Relaxed structures from a DFT study of SiCl4 adsorbed on bare amorphous HfO2

They can include metastable forms and reference structures, such as a clean host or a free molecule. Learned potentials proposed many of the starting structures, and made any amorphous part.

A slab (Cl4H6Hf28O59Si), relaxed in r2SCAN+rVV10 with the first 49 atoms held:
98
Lattice="11.0452 0 0 -0.3012 10.8186 0 0 0 32" pbc="T T F"
H 3.936 6.808 5
O 4.146 7.473 5.655
H 0.503 1.544 6.021
H 2.618 3.776 6.006
O 1.034 0.885 6.479
O 1.971 3.436 6.627
H 6.892 8.544 6.691
O 1.544 9.102 6.869
O 9.528 8.735 7.066
Hf 3.057 7.979 7.209
H 4.377 10.627 7.22
O 2.018 6.307 7.3
O 4.565 9.685 7.311
O 6.901 8.257 7.61
Hf -0.088 9.996 7.559
O 10.165 4.413 7.75
Hf 2.333 1.742 7.914
O 4.261 1.958 7.916
Hf 1.026 4.792 7.981
H 6.879 6.044 7.958
O 9.872 0.572 8.287
O 6.962 5.309 8.578
O 7.571 2.533 8.751
Hf 8.725 8.243 8.782
O 1.72 0.124 8.932
Hf 5.617 9.168 9.042
O 1.548 3.061 9.13
Hf 8.717 4.309 9.109
O 3.958 7.954 9.117
Hf 5.618 2.347 9.356
O 9.403 6.454 9.389
O 10.53 9.066 9.431
O 5.564 0.263 9.567
Hf 8.797 1.012 9.78
O 7.66 9.826 9.836
O 0.983 5.385 9.872
O 5.046 4.194 9.951
O 6.887 7.56 9.973
O 9.74 2.813 10.215
Hf 6.206 5.764 10.69
O 1.466 8.172 10.661
Hf 0.733 10.249 10.7
Hf -0.152 6.857 10.828
Hf 0.517 3.438 10.92
O 7.726 4.499 10.956
O 4.279 2.079 11.061
O 6.846 1.814 11.203
Hf 3.387 7.977 11.179
O 5.192 9.052 11.168
O 9.936 0.163 11.292
O 4.134 6.12 11.342
O 0.975 1.488 11.364
O 2.835 10.206 11.514
Hf 5.121 0.279 11.631
O 10.3 5.041 11.589
Hf 3.954 3.952 11.741
Hf 7.391 8.717 11.737
O 9.422 8.069 11.842
O 1.995 4.137 12.195
O 6.754 6.896 12.409
O 6.678 10.427 12.571
Hf 7.389 3.082 12.689
O 5.709 4.443 12.678
O 0.484 9.887 12.751
O 0.506 6.83 12.876
Hf 10.734 1.017 13.011
O 10.956 3.098 13.222
O 3.065 8.159 13.24
O 8.729 1.645 13.406
O 4.488 0.339 13.522
O 3.744 3.031 13.635
Hf 10.357 5.108 13.563
O 8.374 4.682 13.674
Hf 10.27 8.561 13.797
O 7.96 8.654 13.925
Hf 2.358 10.171 13.859
O 1.544 1.204 14.049
Hf 1.856 3.221 14.134
Hf 7.599 6.531 14.175
O 6.261 2.52 14.294
Hf 1.989 6.817 14.292
Hf 7.67 10.737 14.257
O 9.702 10.437 14.44
O 3.499 5.501 14.598
O 9.593 6.756 14.608
Hf 5.075 4.306 14.774
O 0.926 5.011 14.754
O 1.017 8.469 14.914
Hf 4.963 0.991 15.38
O 6.326 5.744 15.351
O 3.119 10.595 15.635
O 6.646 0.026 15.652
O 4.424 2.896 16.183
Cl 1.748 2.882 16.767
Si 3.767 2.993 17.75
Cl 4.503 4.928 17.996
Cl 4.908 1.205 18.169
Cl 2.801 2.894 19.609

A slab (Cl4H6Hf28O59Si), relaxed in r2SCAN+rVV10 with the first 49 atoms held:
98
Lattice="11.0452 0 0 -0.3012 10.8186 0 0 0 32" pbc="T T F"
H 3.936 6.808 5
O 4.146 7.473 5.655
H 0.503 1.544 6.021
H 2.618 3.776 6.006
O 1.034 0.885 6.479
O 1.971 3.436 6.627
H 6.892 8.544 6.691
O 1.544 9.102 6.869
O 9.528 8.735 7.066
Hf 3.057 7.979 7.209
H 4.377 10.627 7.22
O 2.018 6.307 7.3
O 4.565 9.685 7.311
O 6.901 8.257 7.61
Hf -0.088 9.996 7.559
O 10.165 4.413 7.75
Hf 2.333 1.742 7.914
O 4.261 1.958 7.916
Hf 1.026 4.792 7.981
H 6.879 6.044 7.958
O 9.872 0.572 8.287
O 6.962 5.309 8.578
O 7.571 2.533 8.751
Hf 8.725 8.243 8.782
O 1.72 0.124 8.932
Hf 5.617 9.168 9.042
O 1.548 3.061 9.13
Hf 8.717 4.309 9.109
O 3.958 7.954 9.117
Hf 5.618 2.347 9.356
O 9.403 6.454 9.389
O 10.53 9.066 9.431
O 5.564 0.263 9.567
Hf 8.797 1.012 9.78
O 7.66 9.826 9.836
O 0.983 5.385 9.872
O 5.046 4.194 9.951
O 6.887 7.56 9.973
O 9.74 2.813 10.215
Hf 6.206 5.764 10.69
O 1.466 8.172 10.661
Hf 0.733 10.249 10.7
Hf -0.152 6.857 10.828
Hf 0.517 3.438 10.92
O 7.726 4.499 10.956
O 4.279 2.079 11.061
O 6.846 1.814 11.203
Hf 3.387 7.977 11.179
O 5.192 9.052 11.168
O 9.941 0.183 11.291
O 4.137 6.127 11.327
O 0.98 1.502 11.369
O 2.828 10.188 11.484
Hf 5.094 0.277 11.634
O 10.292 5.05 11.618
Hf 3.975 3.954 11.728
Hf 7.38 8.737 11.746
O 9.441 8.073 11.858
O 2.011 4.119 12.188
O 6.729 6.922 12.413
Hf 7.41 3.096 12.621
O 5.713 4.426 12.625
O 6.673 10.455 12.564
O 0.476 9.933 12.753
Hf 10.752 1.046 13.021
O 0.533 6.755 12.966
O -0.031 3.152 13.231
O 3.123 8.147 13.288
O 8.769 1.692 13.379
O 4.477 0.247 13.523
O 3.786 2.858 13.563
O 8.28 4.789 13.588
Hf 10.243 5.082 13.602
Hf 10.255 8.584 13.799
O 7.924 8.694 13.929
Hf 2.326 10.201 13.937
O 1.566 1.257 14.079
Hf 1.956 3.266 14.081
O 6.297 2.473 14.171
Hf 7.515 6.584 14.208
Hf 7.648 10.809 14.255
O 3.284 5.177 14.4
Hf 2.048 6.88 14.35
O 9.679 10.461 14.431
O 9.544 6.786 14.628
Hf 5.068 4.173 14.762
O 1.017 8.578 14.86
O 0.786 5.081 15.017
Hf 4.952 1.08 15.323
O 6.177 5.764 15.312
O 6.654 0.13 15.684
O 3.085 10.706 15.688
Cl 9.716 3.762 16.081
O 4.622 2.874 16.153
Si 0.527 4.82 16.652
Cl 1.742 3.148 16.905
Cl 2.143 6.477 16.934
Cl 10.718 5.498 18.382

A slab (Cl4H6Hf28O59Si), relaxed in r2SCAN+rVV10 with the first 49 atoms held:
98
Lattice="11.0452 0 0 -0.3012 10.8186 0 0 0 32" pbc="T T F"
H 3.936 6.808 5
O 4.146 7.473 5.655
H 0.503 1.544 6.021
H 2.618 3.776 6.006
O 1.034 0.885 6.479
O 1.971 3.436 6.627
H 6.892 8.544 6.691
O 1.544 9.102 6.869
O 9.528 8.735 7.066
Hf 3.057 7.979 7.209
H 4.377 10.627 7.22
O 2.018 6.307 7.3
O 4.565 9.685 7.311
O 6.901 8.257 7.61
Hf -0.088 9.996 7.559
O 10.165 4.413 7.75
Hf 2.333 1.742 7.914
O 4.261 1.958 7.916
Hf 1.026 4.792 7.981
H 6.879 6.044 7.958
O 9.872 0.572 8.287
O 6.962 5.309 8.578
O 7.571 2.533 8.751
Hf 8.725 8.243 8.782
O 1.72 0.124 8.932
Hf 5.617 9.168 9.042
O 1.548 3.061 9.13
Hf 8.717 4.309 9.109
O 3.958 7.954 9.117
Hf 5.618 2.347 9.356
O 9.403 6.454 9.389
O 10.53 9.066 9.431
O 5.564 0.263 9.567
Hf 8.797 1.012 9.78
O 7.66 9.826 9.836
O 0.983 5.385 9.872
O 5.046 4.194 9.951
O 6.887 7.56 9.973
O 9.74 2.813 10.215
Hf 6.206 5.764 10.69
O 1.466 8.172 10.661
Hf 0.733 10.249 10.7
Hf -0.152 6.857 10.828
Hf 0.517 3.438 10.92
O 7.726 4.499 10.956
O 4.279 2.079 11.061
O 6.846 1.814 11.203
Hf 3.387 7.977 11.179
O 5.192 9.052 11.168
O 9.934 0.168 11.277
O 0.98 1.47 11.325
O 4.176 6.139 11.335
O 2.824 10.231 11.509
Hf 5.191 0.317 11.637
O 10.397 5.123 11.694
Hf 4.034 3.95 11.768
Hf 7.369 8.712 11.756
O 9.426 8.068 11.865
O 2.068 4.07 12.114
O 6.756 6.89 12.418
Hf 7.48 3.128 12.644
O 6.699 10.449 12.568
O 5.785 4.428 12.659
O 0.46 9.851 12.723
Hf 10.733 1.028 12.995
O -0.075 3.102 13.1
O 0.501 6.946 13.211
O 2.863 8.158 13.194
O 8.746 1.655 13.403
O 4.527 0.19 13.535
O 3.846 2.825 13.586
Hf 2.359 10.152 13.628
O 8.425 4.709 13.677
Hf 10.432 5.192 13.698
Hf 10.171 8.542 13.782
O 7.941 8.667 13.914
O 1.556 1.202 13.969
Hf 1.923 3.212 13.956
O 6.323 2.479 14.2
Hf 7.548 6.486 14.219
O 3.418 5.199 14.285
Hf 7.656 10.779 14.278
O 9.671 10.443 14.402
Hf 2.244 6.749 14.663
O 9.507 6.797 14.709
Hf 5.1 4.18 14.798
O 0.972 4.771 14.795
O 1.145 9.196 15.183
Hf 4.998 1.179 15.258
O 6.351 5.595 15.401
O 3.256 0.037 15.709
O 6.643 0.192 15.691
Cl 4.157 7.821 15.774
O 4.573 2.881 16.169
Si 1.673 10.152 16.436
Cl 1.155 6.689 16.808
Cl 0.541 0.726 16.916
Cl 2.22 9.406 18.22

A slab (Cl4H6Hf28O59Si), relaxed in r2SCAN+rVV10 with the first 49 atoms held:
98
Lattice="11.0452 0 0 -0.3012 10.8186 0 0 0 32" pbc="T T F"
H 3.936 6.808 5
O 4.146 7.473 5.655
H 0.503 1.544 6.021
H 2.618 3.776 6.006
O 1.034 0.885 6.479
O 1.971 3.436 6.627
H 6.892 8.544 6.691
O 1.544 9.102 6.869
O 9.528 8.735 7.066
Hf 3.057 7.979 7.209
H 4.377 10.627 7.22
O 2.018 6.307 7.3
O 4.565 9.685 7.311
O 6.901 8.257 7.61
Hf -0.088 9.996 7.559
O 10.165 4.413 7.75
Hf 2.333 1.742 7.914
O 4.261 1.958 7.916
Hf 1.026 4.792 7.981
H 6.879 6.044 7.958
O 9.872 0.572 8.287
O 6.962 5.309 8.578
O 7.571 2.533 8.751
Hf 8.725 8.243 8.782
O 1.72 0.124 8.932
Hf 5.617 9.168 9.042
O 1.548 3.061 9.13
Hf 8.717 4.309 9.109
O 3.958 7.954 9.117
Hf 5.618 2.347 9.356
O 9.403 6.454 9.389
O 10.53 9.066 9.431
O 5.564 0.263 9.567
Hf 8.797 1.012 9.78
O 7.66 9.826 9.836
O 0.983 5.385 9.872
O 5.046 4.194 9.951
O 6.887 7.56 9.973
O 9.74 2.813 10.215
Hf 6.206 5.764 10.69
O 1.466 8.172 10.661
Hf 0.733 10.249 10.7
Hf -0.152 6.857 10.828
Hf 0.517 3.438 10.92
O 7.726 4.499 10.956
O 4.279 2.079 11.061
O 6.846 1.814 11.203
Hf 3.387 7.977 11.179
O 5.192 9.052 11.168
O 9.888 0.162 11.318
O 4.155 6.153 11.27
O 0.939 1.466 11.367
O 2.806 10.213 11.521
Hf 5.225 0.33 11.637
O 10.364 5.084 11.674
Hf 7.368 8.722 11.739
Hf 3.988 3.981 11.752
O 9.471 8.059 11.759
O 2 4.025 12.142
O 6.765 6.91 12.478
O 5.757 4.427 12.592
Hf 7.45 3.16 12.701
O 0.469 9.858 12.728
O 6.634 10.415 12.675
Hf 10.649 1.017 13.034
O 0.518 6.912 13.072
O 10.917 3.093 13.211
O 3.004 8.171 13.264
O 4.462 0.266 13.515
O 8.649 1.594 13.494
O 3.779 2.828 13.553
Hf 2.346 10.167 13.61
O 8.4 4.733 13.736
Hf 10.375 5.156 13.656
Hf 10.185 8.549 13.706
O 8.106 8.699 13.682
O 3.485 5.329 13.796
O 1.526 1.182 14.024
Hf 1.885 3.174 13.992
O 6.23 2.663 14.265
Hf 2.218 6.656 14.398
Hf 7.548 6.655 14.361
O 9.701 10.427 14.446
Hf 7.626 10.651 14.41
Hf 5.001 4.303 14.744
O 9.595 6.814 14.674
O 1.023 4.894 14.797
Hf 4.891 1.318 15.193
O 1.175 8.943 15.172
O 6.284 5.614 15.361
O 6.548 0.432 15.665
O 2.955 10.665 15.697
O 4.254 3.005 16.056
Cl 7.163 8.421 16.197
Si 1.679 9.938 16.414
Cl 3.289 6.57 16.512
Cl 0.566 0.496 16.953
Cl 2.138 9.05 18.16
